Relaxed structures from a DFT study of the aqueous cleavage of the Si-O bond of Si(OH)F2-OSiH3 (a cluster model of SiO2) by HF2⁻; 4 further explicit waters

They can include metastable forms and fragments. Learned potentials proposed many of the starting structures.

The reactants' complex (4 F, 13 H, 6 O and 2 Si atoms, charge -1, singlet), relaxed in B3LYP-D4 in a continuum of water:
25
pbc="F F F"
O 0.003 0.775 -1.571
Si -1.558 0.505 -1.475
F -2.205 1.192 -0.171
F -2.357 1.217 -2.673
O -1.955 -1.039 -1.476
Si -1.768 -2.678 -1.438
F 3.324 0.667 1.146
F 1.02 2.865 -1.088
O 1.748 -1.028 -0.326
O -0.52 1.13 2.292
O -0.18 -1.471 1.554
O 1.673 2.347 1.323
H 1.425 2.603 0.381
H -2.415 -3.234 -2.648
H -0.329 -3.019 -1.433
H -2.432 -3.203 -0.226
H 0.148 -2.066 2.245
H 2.385 -0.461 0.16
H 0.856 1.916 1.705
H 1.197 -0.397 -0.839
H 0.461 1.747 -1.372
H -1.25 1.412 1.718
H 0.559 -1.401 0.896
H -0.402 0.169 2.075
H 2.569 1.45 1.239

The products' complex (4 F, 13 H, 6 O and 2 Si atoms, charge -1, singlet), relaxed in B3LYP-D4 in a continuum of water:
25
pbc="F F F"
O -0.492 0.38 -1.62
Si -1.923 -0.433 -1.46
F -3.158 -0.186 -2.507
F -2.185 -1.507 -0.252
O 0.626 -0.606 1.902
Si 0.504 -2.245 1.724
F -1.345 -1.677 -2.438
F -2.589 0.789 -0.453
O -1.309 1.369 1.937
O 2.381 0.786 0.477
O 0.242 2.506 -0.017
O 2.012 -0.669 -1.845
H 2.426 -0.314 -2.646
H 0.576 -2.643 0.297
H -0.793 -2.649 2.309
H 1.601 -2.936 2.453
H -1.918 1.116 1.216
H -0.682 0.612 1.997
H 1.08 -0.338 -1.868
H 1.77 1.532 0.288
H -0.357 1.208 -1.103
H 1.335 -0.112 1.391
H 0.122 3.452 -0.19
H -0.315 2.291 0.773
H 2.392 0.274 -0.367

An intermediate (4 F, 13 H, 6 O and 2 Si atoms, charge -1, singlet), relaxed in B3LYP-D4 in a continuum of water:
25
pbc="F F F"
O -0.278 0.38 1.749
Si -1.682 0.03 0.933
F -1.471 -1.617 1.268
F -1.969 1.698 0.613
O -1.698 -0.293 -0.714
Si -2.033 0.687 -2.009
F 2.02 1.242 -1.124
F -3.115 -0.013 1.738
O -0.034 -2.337 -1.547
O 1.091 2.632 1.022
O 1.776 -1.341 1.967
O 2.186 -1.082 -0.671
H 2.08 0.194 -0.925
H -3.403 1.245 -1.919
H -1.047 1.785 -2.14
H -1.944 -0.181 -3.207
H 2.442 -0.924 2.535
H -0.712 -1.724 -1.182
H 2.124 -1.199 0.318
H 1.483 2.184 0.238
H 0.113 1.273 1.587
H 1.843 2.819 1.605
H 1 -0.72 1.971
H -0.165 -3.173 -1.073
H 1.394 -1.567 -1.033

An intermediate (4 F, 13 H, 6 O and 2 Si atoms, charge -1, singlet), relaxed in B3LYP-D4 in a continuum of water:
25
pbc="F F F"
O -0.129 1.179 0.34
Si 1.46 0.319 -0.229
F 2.903 -0.435 -0.674
F 0.965 -1.077 0.645
O 0.583 -0.259 -1.614
Si 0.381 0.426 -3.089
F 2.15 0.94 1.187
F 1.882 1.747 -1.056
O -1.26 -2.209 -1.218
O -0.393 1.47 2.971
O -2.46 0.082 -0.299
O 0.398 -1.128 3.283
H 1.213 -1.248 3.793
H -0.332 1.728 -3.021
H -0.451 -0.509 -3.889
H 1.667 0.627 -3.806
H -0.478 -1.608 -1.319
H -1.033 -2.796 -0.481
H -0.997 0.769 0.046
H -1.325 1.564 3.219
H -0.212 1.334 1.328
H -0.144 0.547 3.228
H -2.177 -0.805 -0.635
H -2.887 0.515 -1.054
H 0.676 -1.172 2.341

An intermediate (4 F, 13 H, 6 O and 2 Si atoms, charge -1, singlet), relaxed in B3LYP-D4 in a continuum of water:
25
pbc="F F F"
O -0.194 -0.772 -1.476
Si 1.567 -0.504 -1.286
F 3.25 -0.256 -1.111
F 1.418 1.065 -1.944
O 1.257 0.18 0.343
Si 1.689 -0.473 1.79
F 1.755 -2.065 -0.586
F 1.822 -1.165 -2.847
O -2.061 0.718 2.037
O -1.731 -1.518 0.585
O -1.655 1.418 -1.771
O -0.502 1.988 0.448
H -0.986 1.909 -0.453
H 3.127 -0.83 1.843
H 0.889 -1.67 2.153
H 1.428 0.571 2.817
H -1.106 0.577 -1.79
H -2.004 -0.148 1.542
H -2.992 0.987 1.989
H -1.235 -2.169 1.104
H -0.363 -1.388 -2.202
H -1.118 -1.262 -0.163
H -1.367 1.937 -2.537
H 0.271 1.283 0.39
H -1.158 1.583 1.127

An intermediate (4 F, 13 H, 6 O and 2 Si atoms, charge -1, singlet), relaxed in B3LYP-D4 in a continuum of water:
25
pbc="F F F"
O -0.155 -0.801 -1.506
Si 1.583 -0.522 -1.35
F 3.23 -0.208 -1.085
F 1.413 1.032 -1.996
O 1.216 0.236 0.345
Si 1.647 -0.428 1.833
F 1.78 -2.001 -0.517
F 1.896 -1.232 -2.85
O -2.035 0.68 2.174
O -1.757 -1.485 0.55
O -1.73 1.362 -1.868
O -0.482 2.084 0.449
H -0.971 1.985 -0.408
H 3.086 -0.754 1.823
H 0.835 -1.619 2.152
H 1.368 0.642 2.818
H -1.137 0.563 -1.838
H -1.98 -0.137 1.611
H -2.976 0.908 2.201
H -1.323 -2.208 1.028
H -0.344 -1.446 -2.203
H -1.127 -1.249 -0.185
H -1.46 1.85 -2.66
H 0.529 1.038 0.361
H -1.105 1.707 1.124
